Relaxed structures from a DFT study of randomly placed C atoms on N sites in TaN (P-6m2); 2.9 per 100 lattice sites, or 6% of the N sites

They can include metastable forms, forms that only their symmetry keeps from distorting, and reference structures, such as a clean host or a free molecule. Many lattices were held, and may come from another functional. Learned potentials proposed many of the starting structures, and made any amorphous part.

A periodic cell (6 C, 96 N and 102 Ta atoms), relaxed in PBEsol with the lattice free:
204
Lattice="8.7864 0.0004 -8.6102 5.8563 10.1462 5.7384 7.321 -7.6113 8.6097" pbc="T T T"
Ta 8.785 -0.007 -5.74
Ta 10.253 2.537 -5.745
N 8.779 -1.694 -4.309
N 11.715 -1.688 -4.316
N 7.319 0.835 -4.304
N 10.247 0.836 -4.305
N 8.786 3.392 -4.304
N 11.718 3.386 -4.302
Ta 10.245 -2.538 -2.867
Ta 13.178 -2.537 -2.867
Ta 2.93 -0.002 -2.87
Ta 5.856 -0.003 -2.87
Ta 8.783 0.001 -2.869
Ta 11.714 -0.001 -2.87
Ta 7.322 2.539 -2.866
Ta 10.249 2.538 -2.866
Ta 13.18 2.539 -2.87
Ta 8.787 5.074 -2.866
Ta 11.716 5.071 -2.87
Ta 13.181 7.608 -2.875
N 13.181 -4.237 -1.446
N 5.856 -1.693 -1.435
N 8.776 -1.683 -1.435
N 11.701 -1.683 -1.44
C 14.647 -1.688 -1.44
N 4.391 0.84 -1.44
N 7.312 0.838 -1.435
N 10.252 0.839 -1.435
N 13.175 0.856 -1.436
N 5.85 3.387 -1.439
C 8.786 3.384 -1.434
N 11.724 3.382 -1.434
N 14.646 3.381 -1.436
N 10.256 5.928 -1.434
N 13.183 5.913 -1.431
N 14.643 8.45 -1.43
N 11.712 8.457 -1.431
Ta 11.712 -5.078 -0.001
Ta 14.64 -5.072 0.003
Ta 7.32 -2.537 -0.001
Ta 10.245 -2.537 -0.005
Ta 13.177 -2.536 -0.002
Ta 16.107 -2.535 -0.004
Ta 2.929 -0.001 0
Ta 5.856 -0.004 0
Ta 8.783 0.001 -0.001
Ta 11.713 0.002 -0.001
Ta 14.644 0.001 -0.005
Ta 4.391 2.537 0.004
Ta 7.324 2.537 -0.004
Ta 10.248 2.537 -0.004
Ta 13.179 2.538 -0.001
Ta 16.109 2.536 -0.001
Ta 5.858 5.073 -0.001
Ta 8.786 5.073 -0.004
Ta 11.716 5.073 -0.001
Ta 14.643 5.071 -0.001
Ta 10.251 7.611 -0.001
Ta 13.177 7.608 -0.001
Ta 16.107 7.608 -0.002
Ta 11.713 10.145 -0.001
N 14.642 -6.777 1.439
N 10.237 -4.229 1.442
C 13.18 -4.228 1.441
N 16.105 -4.234 1.438
N 2.932 -1.69 1.438
N 5.855 -1.692 1.433
N 8.777 -1.69 1.439
N 11.709 -1.676 1.443
N 14.647 -1.679 1.442
N 17.573 -1.676 1.437
N 1.464 0.835 1.438
N 4.399 0.837 1.434
N 7.322 0.841 1.439
N 10.244 0.844 1.44
N 13.173 0.847 1.44
N 16.113 0.846 1.438
C 2.93 3.383 1.434
N 5.865 3.385 1.439
N 8.787 3.382 1.443
N 11.717 3.386 1.44
N 14.645 3.376 1.43
N 17.569 3.375 1.427
N 7.317 5.915 1.434
N 10.256 5.919 1.439
N 13.176 5.921 1.43
N 16.106 5.916 1.424
N 8.79 8.458 1.43
N 11.713 8.453 1.434
Ta 8.783 -5.074 2.87
Ta 11.714 -5.072 2.866
Ta 14.639 -5.075 2.864
Ta 4.393 -2.537 2.869
Ta 7.319 -2.536 2.869
Ta 10.248 -2.535 2.869
Ta 13.178 -2.535 2.865
Ta 16.108 -2.536 2.868
Ta 2.927 -0.001 2.869
Ta 5.857 -0.002 2.869
Ta 8.784 0 2.87
Ta 11.711 0.003 2.869
Ta 14.645 0 2.87
Ta 17.571 0.001 2.869
Ta 4.392 2.537 2.866
Ta 7.323 2.537 2.87
Ta 10.25 2.537 2.87
Ta 13.178 2.534 2.869
Ta 16.108 2.534 2.869
Ta 19.037 2.532 2.868
Ta 2.93 5.072 2.865
Ta 5.858 5.073 2.869
Ta 8.787 5.07 2.87
Ta 11.713 5.073 2.869
Ta 14.643 5.072 2.873
Ta 17.569 5.07 2.871
Ta 7.322 7.609 2.872
Ta 10.252 7.608 2.869
Ta 13.176 7.608 2.869
N 11.716 -6.77 4.309
N 7.318 -4.231 4.297
N 10.245 -4.222 4.308
N 13.174 -4.222 4.309
N 5.856 -1.69 4.295
N 8.786 -1.684 4.299
N 11.707 -1.686 4.309
N 14.642 -1.687 4.306
N 17.574 -1.69 4.305
N 4.385 0.842 4.304
N 7.326 0.847 4.3
N 10.25 0.848 4.305
N 13.177 0.845 4.305
N 16.107 0.844 4.305
N 19.028 0.84 4.303
N 5.861 3.385 4.309
N 8.787 3.381 4.306
N 11.714 3.382 4.305
N 14.636 3.372 4.303
N 17.577 3.366 4.298
N 20.494 3.383 4.297
N 4.396 5.911 4.309
N 7.33 5.91 4.305
N 10.25 5.918 4.304
N 13.167 5.917 4.304
C 16.101 5.921 4.299
C 5.86 8.453 4.303
N 8.796 8.452 4.303
Ta 5.857 -5.073 5.739
Ta 8.788 -5.074 5.739
Ta 11.713 -5.073 5.739
Ta 7.32 -2.535 5.743
Ta 10.251 -2.535 5.739
Ta 13.179 -2.536 5.74
Ta 5.856 0 5.743
Ta 8.785 0.001 5.74
Ta 11.714 0 5.739
Ta 14.643 0.001 5.739
Ta 17.572 -0.001 5.739
Ta 7.323 2.538 5.739
Ta 10.251 2.536 5.739
Ta 13.178 2.534 5.738
Ta 16.106 2.532 5.738
Ta 19.036 2.532 5.738
Ta 5.859 5.072 5.738
Ta 8.786 5.071 5.739
Ta 11.711 5.072 5.739
Ta 14.64 5.073 5.734
Ta 7.321 7.608 5.734
Ta 10.25 7.609 5.738
Ta 5.856 10.14 5.734
N 8.793 -6.763 7.169
N 7.328 -4.226 7.164
N 10.251 -4.225 7.166
N 8.792 -1.688 7.168
N 11.72 -1.688 7.169
N 14.64 -1.681 7.175
N 10.251 0.847 7.172
N 13.178 0.846 7.172
N 16.107 0.843 7.174
N 7.326 0.855 7.173
N 8.787 3.381 7.173
N 11.714 3.381 7.172
N 14.643 3.376 7.177
N 17.562 3.368 7.177
N 7.32 5.912 7.177
N 10.249 5.917 7.172
N 13.172 5.922 7.177
Ta 8.791 -5.074 8.613
Ta 10.253 -2.537 8.613
Ta 8.785 0.001 8.608
Ta 11.717 0 8.608
Ta 14.642 -0.001 8.608
Ta 10.249 2.535 8.608
Ta 13.179 2.535 8.608
Ta 16.107 2.532 8.608
Ta 8.785 5.072 8.607
Ta 11.713 5.071 8.607
N 11.722 -1.686 10.039
N 10.249 0.849 10.037
N 13.181 0.845 10.035
N 11.709 3.38 10.036
N 14.647 3.38 10.038
N 10.253 5.916 10.03
Ta 11.718 0 11.483
Ta 13.178 2.533 11.482

A periodic cell (6 C, 96 N and 102 Ta atoms), relaxed in PBEsol with the lattice free:
204
Lattice="5.8549 -10.1449 2.8699 5.8565 0.0009 -11.4796 10.2513 7.6117 5.7404" pbc="T T T"
N 7.315 0.856 -10.044
Ta 10.248 -7.609 -8.609
Ta 8.786 -5.071 -8.61
Ta 7.322 -2.534 -8.614
Ta 10.248 -2.533 -8.614
Ta 5.855 0.001 -8.61
Ta 8.784 0.002 -8.614
Ta 10.248 2.539 -8.61
N 8.789 -6.76 -7.18
N 11.711 -6.763 -7.174
N 7.331 -4.228 -7.177
N 10.25 -4.23 -7.171
N 13.176 -4.227 -7.173
N 5.854 -1.684 -7.172
N 8.787 -1.688 -7.169
N 11.72 -1.69 -7.175
N 7.314 0.849 -7.172
N 13.18 0.849 -7.183
N 10.251 0.853 -7.176
N 11.71 3.381 -7.175
Ta 10.249 -7.608 -5.74
Ta 13.173 -7.606 -5.739
Ta 8.786 -5.073 -5.74
Ta 11.713 -5.072 -5.739
Ta 14.638 -5.071 -5.739
Ta 7.324 -2.533 -5.74
Ta 10.251 -2.537 -5.739
Ta 13.177 -2.534 -5.739
Ta 16.106 -2.536 -5.739
Ta 5.854 0.002 -5.74
Ta 8.784 0.002 -5.74
Ta 11.716 0.004 -5.736
Ta 14.641 0.003 -5.735
Ta 10.249 2.538 -5.74
Ta 13.179 2.539 -5.736
Ta 16.106 2.54 -5.739
Ta 14.642 5.078 -5.739
N 10.246 -9.299 -4.306
N 8.793 -6.769 -4.31
N 11.712 -6.762 -4.305
N 14.637 -6.761 -4.305
N 7.328 -4.217 -4.314
N 10.255 -4.225 -4.309
N 13.176 -4.227 -4.305
N 16.1 -4.223 -4.301
N 19.032 -4.224 -4.296
N 5.852 -1.687 -4.311
N 8.795 -1.692 -4.314
N 11.709 -1.701 -4.309
N 14.647 -1.697 -4.305
N 17.565 -1.688 -4.3
N 4.391 0.846 -4.306
N 10.24 0.848 -4.314
N 16.118 0.848 -4.305
N 19.037 0.849 -4.303
N 7.316 0.852 -4.311
C 13.182 0.853 -4.308
N 8.778 3.384 -4.311
N 11.714 3.395 -4.31
N 14.648 3.396 -4.304
N 17.568 3.38 -4.304
N 13.177 5.923 -4.304
N 16.099 5.924 -4.304
Ta 7.319 -7.609 -2.873
Ta 10.249 -7.61 -2.87
Ta 13.174 -7.607 -2.87
Ta 5.856 -5.072 -2.869
Ta 8.785 -5.072 -2.866
Ta 11.714 -5.072 -2.869
Ta 14.639 -5.072 -2.87
Ta 17.567 -5.069 -2.869
Ta 4.39 -2.532 -2.871
Ta 7.322 -2.536 -2.866
Ta 10.25 -2.538 -2.868
Ta 13.179 -2.538 -2.87
Ta 16.105 -2.536 -2.87
Ta 19.033 -2.533 -2.869
Ta 2.927 0 -2.87
Ta 5.853 0.004 -2.87
Ta 8.786 0.004 -2.866
Ta 11.715 0.002 -2.869
Ta 14.644 0.004 -2.873
Ta 17.573 0.004 -2.87
Ta 7.32 2.537 -2.87
Ta 10.248 2.538 -2.866
Ta 13.178 2.54 -2.873
Ta 16.108 2.539 -2.87
Ta 11.713 5.078 -2.87
Ta 14.642 5.078 -2.87
N 5.852 -6.772 -1.426
N 8.793 -6.768 -1.43
N 11.711 -6.763 -1.436
N 4.376 -4.23 -1.435
C 7.327 -4.227 -1.431
N 10.261 -4.229 -1.435
N 13.178 -4.229 -1.436
N 16.102 -4.226 -1.436
N 2.927 -1.688 -1.443
N 5.855 -1.675 -1.44
N 8.786 -1.688 -1.435
N 11.723 -1.701 -1.431
N 14.643 -1.699 -1.435
N 17.568 -1.693 -1.44
N 20.497 -1.687 -1.434
N 4.395 0.848 -1.44
N 7.311 0.847 -1.435
C 10.248 0.854 -1.432
N 13.187 0.854 -1.431
N 16.114 0.853 -1.439
N 8.776 3.389 -1.439
N 11.712 3.397 -1.431
N 14.645 3.39 -1.435
N 13.179 5.922 -1.436
Ta 7.319 -7.61 0
Ta 10.248 -7.61 0.001
Ta 5.858 -5.075 -0.003
Ta 8.786 -5.072 -0.003
Ta 11.714 -5.072 0
Ta 14.638 -5.07 0
Ta 4.391 -2.535 0.003
Ta 7.323 -2.538 -0.004
Ta 10.249 -2.535 0
Ta 13.177 -2.54 0.001
Ta 16.106 -2.535 0.001
Ta 19.034 -2.535 0
Ta 0 0 0.001
Ta 2.927 0 0.004
Ta 5.853 0.003 0.001
Ta 8.787 0.004 -0.004
Ta 11.711 0.003 -0.003
Ta 14.647 0.003 0.006
Ta 17.572 0.003 0.004
Ta 4.392 2.536 0
Ta 7.32 2.538 0
Ta 10.249 2.538 -0.004
Ta 13.179 2.541 0.001
Ta 16.11 2.54 0.003
Ta 11.716 5.077 0
Ta 14.642 5.079 0
Ta 13.179 7.611 0
N 7.314 -9.3 1.431
N 5.858 -6.77 1.441
N 8.782 -6.769 1.44
N 11.712 -6.767 1.43
N 4.396 -4.23 1.44
N 7.322 -4.228 1.444
N 10.249 -4.22 1.437
N 13.175 -4.227 1.428
N 16.106 -4.221 1.431
C 2.928 -1.688 1.435
N 5.863 -1.69 1.44
N 8.794 -1.693 1.445
N 11.707 -1.694 1.437
N 14.642 -1.698 1.431
N 17.577 -1.697 1.435
N 10.249 0.848 1.444
C 16.111 0.845 1.432
N 4.395 0.855 1.435
N 7.319 0.851 1.439
N 13.172 0.853 1.441
N 5.85 3.376 1.435
N 8.785 3.376 1.44
N 11.719 3.387 1.439
N 14.639 3.4 1.431
N 10.259 5.919 1.435
N 13.178 5.924 1.434
Ta 7.318 -7.609 2.871
Ta 5.857 -5.074 2.871
Ta 8.782 -5.073 2.871
Ta 11.712 -5.071 2.874
Ta 14.638 -5.069 2.875
Ta 7.324 -2.536 2.871
Ta 10.25 -2.536 2.871
Ta 13.176 -2.537 2.875
Ta 16.106 -2.534 2.871
Ta 5.858 0.002 2.869
Ta 8.786 0.002 2.871
Ta 11.711 0.005 2.871
Ta 14.644 0.003 2.867
Ta 7.321 2.538 2.869
Ta 10.251 2.538 2.871
Ta 13.177 2.54 2.87
Ta 8.785 5.075 2.867
Ta 11.716 5.077 2.87
N 8.781 -6.763 4.306
N 10.237 -4.228 4.307
C 13.175 -4.226 4.306
N 8.784 -1.694 4.303
N 11.709 -1.68 4.307
N 14.648 -1.686 4.311
N 17.569 -1.693 4.309
N 10.253 0.853 4.303
N 13.176 0.853 4.311
N 8.789 3.381 4.305
N 11.716 3.384 4.302
N 10.25 5.929 4.306
Ta 11.712 -5.071 5.736
Ta 13.177 -2.536 5.737
Ta 16.105 -2.535 5.74
Ta 11.716 0.004 5.741
Ta 14.643 0.002 5.741
Ta 13.176 2.541 5.741
Ta 11.716 5.078 5.744
N 14.646 -1.689 7.181

A periodic cell (6 C, 96 N and 102 Ta atoms), relaxed in PBEsol with the lattice free:
204
Lattice="-7.3238 7.6093 5.7383 -10.2494 -7.6054 -2.8694 1.4665 -7.6083 11.4776" pbc="T T T"
N -8.78 -6.759 -1.44
Ta -10.249 -7.604 0.001
Ta -11.715 -5.067 -0.003
Ta -8.782 -5.065 0
Ta -5.855 -5.069 -0.005
Ta -7.32 -2.531 -0.001
Ta -4.391 -2.535 -0.001
Ta -0.004 0.002 0.005
C -10.254 -9.302 1.439
N -11.706 -6.754 1.437
N -5.853 -6.76 1.441
N -8.779 -6.745 1.439
N -13.186 -4.208 1.434
N -10.243 -4.219 1.432
N -7.317 -4.217 1.433
N -4.386 -4.228 1.438
N -14.645 -1.69 1.429
N -11.72 -1.689 1.425
N -8.779 -1.686 1.428
N -5.854 -1.693 1.428
N -2.94 -1.699 1.425
N -4.407 0.846 1.426
C -1.469 0.851 1.427
Ta -8.787 -10.14 2.865
Ta -10.246 -7.605 2.866
Ta -7.318 -7.607 2.869
Ta -11.714 -5.065 2.874
Ta -8.782 -5.065 2.873
Ta -5.852 -5.071 2.869
Ta -13.179 -2.53 2.87
Ta -10.248 -2.534 2.874
Ta -7.321 -2.536 2.869
Ta -4.396 -2.538 2.869
Ta -1.464 -2.54 2.874
Ta -14.641 0.006 2.874
Ta -11.716 0.006 2.873
Ta -8.785 0.005 2.868
Ta -5.859 0.002 2.872
Ta -2.93 0 2.87
Ta -7.324 2.538 2.868
Ta -4.395 2.536 2.874
N -8.792 -11.837 4.313
N -10.25 -9.299 4.313
N -7.316 -9.294 4.311
N -11.718 -6.76 4.311
N -8.771 -6.768 4.311
N -5.852 -6.762 4.307
N -13.179 -4.223 4.306
C -10.245 -4.223 4.306
N -7.307 -4.227 4.306
N -4.39 -4.229 4.305
N -1.472 -4.24 4.306
N -14.647 -1.69 4.299
N -11.711 -1.685 4.304
N -8.779 -1.679 4.304
N -5.863 -1.698 4.303
N -2.933 -1.707 4.308
N -10.241 0.848 4.302
N -7.33 0.848 4.302
C -4.399 0.849 4.306
C -13.177 0.851 4.303
N -11.71 3.393 4.301
N -8.788 3.382 4.301
N -5.867 3.391 4.302
Ta -8.785 -10.143 5.738
Ta -5.855 -10.143 5.739
Ta -10.247 -7.606 5.739
Ta -7.318 -7.608 5.739
Ta -4.391 -7.608 5.739
Ta -14.646 -5.072 5.743
Ta -11.712 -5.069 5.735
Ta -8.784 -5.07 5.735
Ta -5.853 -5.072 5.739
Ta -2.929 -5.075 5.739
Ta -16.111 -2.535 5.743
Ta -13.175 -2.531 5.739
Ta -10.248 -2.535 5.734
Ta -7.321 -2.536 5.738
Ta -4.395 -2.537 5.739
Ta -1.465 -2.541 5.735
Ta -14.64 0.006 5.734
Ta -11.716 0.006 5.734
Ta -8.784 0.005 5.738
Ta -5.856 0.002 5.734
Ta -2.932 -0.001 5.735
Ta -10.251 2.538 5.737
Ta -7.325 2.537 5.738
Ta -4.399 2.537 5.735
Ta -8.789 5.073 5.738
Ta -5.862 5.071 5.74
N -8.78 -11.831 7.169
N -10.248 -9.298 7.175
N -7.319 -9.297 7.174
N -4.389 -9.297 7.173
N -11.701 -6.766 7.181
N -8.783 -6.765 7.18
N -5.855 -6.763 7.175
N -2.928 -6.765 7.173
N -13.176 -4.212 7.18
N -10.246 -4.224 7.182
N -7.315 -4.223 7.179
N -4.393 -4.231 7.175
N -1.465 -4.234 7.178
N -14.632 -1.692 7.179
N -11.718 -1.69 7.184
N -8.779 -1.688 7.179
N -5.853 -1.7 7.175
N -2.938 -1.7 7.18
N -4.397 0.844 7.174
N -10.248 0.851 7.177
N -7.329 0.853 7.174
N -8.789 3.377 7.168
N -5.875 3.376 7.169
N -7.322 5.909 7.166
Ta -10.248 -12.677 8.613
Ta -7.318 -12.677 8.608
Ta -11.714 -10.142 8.608
Ta -8.783 -10.14 8.608
Ta -5.855 -10.14 8.607
Ta -13.179 -7.605 8.605
Ta -10.247 -7.606 8.609
Ta -7.32 -7.606 8.608
Ta -4.391 -7.606 8.607
Ta -1.462 -7.608 8.608
Ta -14.643 -5.071 8.604
Ta -11.713 -5.069 8.608
Ta -8.784 -5.07 8.608
Ta -5.856 -5.072 8.608
Ta -2.929 -5.072 8.608
Ta -0.001 -5.073 8.609
Ta -13.175 -2.532 8.608
Ta -10.249 -2.534 8.607
Ta -7.32 -2.536 8.608
Ta -4.394 -2.537 8.609
Ta -1.465 -2.538 8.608
Ta -11.715 0.002 8.607
Ta -8.788 0.002 8.608
Ta -5.858 0.001 8.612
Ta -2.932 -0.002 8.612
Ta -10.252 2.535 8.607
Ta -7.326 2.536 8.609
N -8.778 -11.819 10.041
N -5.855 -11.821 10.04
N -13.183 -9.3 10.046
N -10.248 -9.295 10.042
N -7.318 -9.294 10.04
N -4.39 -9.296 10.039
N -14.644 -6.76 10.049
N -11.709 -6.756 10.048
N -8.783 -6.76 10.043
N -5.856 -6.761 10.04
N -2.932 -6.758 10.035
N 0 -6.762 10.035
N -13.173 -4.223 10.048
N -10.246 -4.224 10.044
N -7.32 -4.227 10.042
N -4.395 -4.228 10.042
N -1.471 -4.229 10.038
N -11.713 -1.688 10.045
N -8.786 -1.69 10.044
N -5.864 -1.699 10.044
N -2.925 -1.7 10.045
N -10.252 0.844 10.044
N -7.334 0.842 10.044
C -4.395 0.843 10.046
N -5.86 3.381 10.045
Ta -11.716 -10.137 11.478
Ta -8.782 -10.139 11.478
Ta -13.179 -7.604 11.478
Ta -10.249 -7.605 11.478
Ta -7.32 -7.605 11.477
Ta -4.393 -7.605 11.477
Ta -1.464 -7.606 11.481
Ta -14.644 -5.067 11.477
Ta -11.712 -5.069 11.477
Ta -8.783 -5.069 11.477
Ta -5.857 -5.07 11.476
Ta -2.929 -5.072 11.478
Ta -10.249 -2.534 11.477
Ta -7.322 -2.536 11.477
Ta -4.394 -2.536 11.477
Ta -8.789 0.001 11.477
Ta -5.858 0.001 11.474
Ta -7.324 2.536 11.477
N -11.712 -6.758 12.905
N -8.781 -6.755 12.906
N -5.86 -6.756 12.905
N -14.643 -6.75 12.903
N -13.181 -4.221 12.907
N -10.242 -4.223 12.906
N -7.321 -4.224 12.91
N -4.4 -4.226 12.906
N -1.465 -4.216 12.906
N -8.786 -1.69 12.91
N -5.857 -1.695 12.915
N -7.327 0.848 12.916
Ta -11.713 -5.068 14.35
Ta -8.784 -5.07 14.346
Ta -10.248 -2.532 14.346
Ta -7.322 -2.536 14.346
Ta -4.396 -2.535 14.347
Ta -5.858 0.002 14.347
N -8.784 -1.693 15.773
N -5.863 -1.694 15.775
